Relaxed surfaces of Rh2AsTe2Bi (P21)

Miller indices refer to the conventional cell with roughly a = 6.3 Å, b = 6.3 Å, c = 6.3 Å, beta = 90.2°. A slab's termination, or an adsorbate's site, needn't be the most stable one. Unless it was free, the lattice is the bulk crystal's, which may come from another functional.

A (001) slab (4 As, 4 Bi, 8 Rh and 8 Te atoms), relaxed in r2SCAN+rVV10:
24
Lattice="6.3679 0 0 0 6.3669 0 0 0 25.7375" pbc="T T F"
Te 5.465 5.526 7.088
As 2.211 4.122 7.55
Rh 3.181 6.244 8.105
Rh 0.061 3.345 8.292
Te 3.947 2.385 8.734
Bi 0.778 0.79 8.844
Bi 4.073 5.409 10.412
Te 0.849 3.845 10.626
Rh 0.041 6.331 11.33
Rh 3.267 3.001 11.378
Te 2.422 0.648 12.114
As 5.619 2.241 12.066
Te 5.606 5.331 13.624
As 2.435 3.738 13.671
Rh 0.083 2.978 14.36
Rh 3.225 6.015 14.408
Te 4.033 2.134 15.112
Bi 0.889 0.57 15.325
Bi 3.962 5.189 16.893
Te 0.763 3.594 17.004
Rh 3.245 2.634 17.446
Rh 6.365 6.102 17.632
As 5.395 1.857 18.187
Te 2.282 0.453 18.649

A (001) slab (4 As, 4 Bi, 8 Rh and 8 Te atoms), relaxed in r2SCAN+rVV10:
24
Lattice="6.3679 0 0 0 6.3669 0 0 0 25.6984" pbc="T T F"
Bi 4.196 5.367 7.144
Te 0.949 3.915 7.462
Rh 0.029 6.326 8.267
Rh 3.262 3.122 8.426
Te 2.46 0.682 8.798
As 5.629 2.271 8.865
Te 5.44 5.321 10.363
As 2.28 3.753 10.526
Rh 6.335 2.981 11.177
Rh 3.096 6.053 11.164
Te 3.886 2.135 11.985
Bi 0.722 0.549 12.072
Bi 3.906 5.236 13.626
Te 0.702 3.65 13.714
Rh 3.151 2.803 14.521
Rh 6.28 6.099 14.535
As 5.464 2.032 15.173
Te 2.256 0.464 15.335
As 2.445 3.513 16.834
Te 5.644 5.103 16.901
Rh 0.078 2.662 17.272
Rh 3.213 5.825 17.431
Te 4.133 1.87 18.236
Bi 1.012 0.418 18.555

A (100) slab (4 As, 4 Bi, 8 Rh and 8 Te atoms), relaxed in r2SCAN+rVV10 with the first 12 atoms held:
24
Lattice="6.3679 0 0 0 6.3813 0 0 0 25.6171" pbc="T T F"
Bi 0.817 2.599 10.358
Te 2.37 5.81 10.365
Rh 6.366 5.041 11.109
Rh 3.182 1.727 11.272
Te 5.554 0.959 12.016
Bi 4.001 4.169 12.023
As 2.398 1.067 13.594
Te 0.782 4.325 13.599
Rh 0.041 1.79 14.341
Rh 3.225 5.172 14.404
Te 3.966 2.637 15.146
As 5.582 5.895 15.151
Te 0.794 3.939 7.287
As 2.231 0.625 7.473
Rh 0.045 1.502 8.115
Rh 3.183 4.884 8.178
Te 3.946 2.367 8.673
As 5.57 5.601 8.764
Bi 0.797 2.685 16.786
Te 2.394 5.863 16.825
Rh 6.282 5.175 17.303
Rh 3.273 1.856 17.418
Te 5.516 0.96 18.502
Bi 4.075 4.136 18.477

A (10-1) slab (6 As, 6 Bi, 12 Rh and 12 Te atoms), relaxed in r2SCAN+rVV10:
36
Lattice="6.3679 0 0 0 9.1504 0 0 0 27.6695" pbc="T T F"
Bi 3.548 3.489 7.265
Te 0.792 4.443 8.205
As 5.413 6.783 8.456
Rh 3.167 1.317 8.673
Rh 3.346 5.693 8.658
Te 5.673 1.156 9.106
Te 2.269 8.06 9.139
Rh 6.31 7.976 10.324
Rh 0.124 3.232 10.557
As 2.458 2.297 10.68
Te 4.096 4.406 10.671
Bi 0.891 5.693 11.474
Bi 3.962 8.032 11.571
Te 0.804 0.043 12.671
Rh 3.263 1.213 12.733
As 5.637 2.213 12.726
Rh 3.231 5.736 12.824
Te 2.431 3.446 13.841
Te 5.614 5.685 13.829
Rh 0.047 3.394 14.845
As 2.453 6.918 14.943
Rh 0.079 7.917 14.937
Te 3.987 9.087 14.999
Bi 0.778 1.099 16.099
Bi 4.075 3.438 16.195
Te 0.912 4.724 16.999
As 5.642 6.833 16.99
Rh 3.308 5.899 17.112
Rh 3.127 1.154 17.345
Te 5.453 1.071 18.531
Te 2.49 7.974 18.564
Rh 0.162 3.437 19.012
Rh 6.351 7.814 18.997
As 2.23 2.348 19.213
Te 3.976 4.687 19.464
Bi 0.364 5.642 20.404
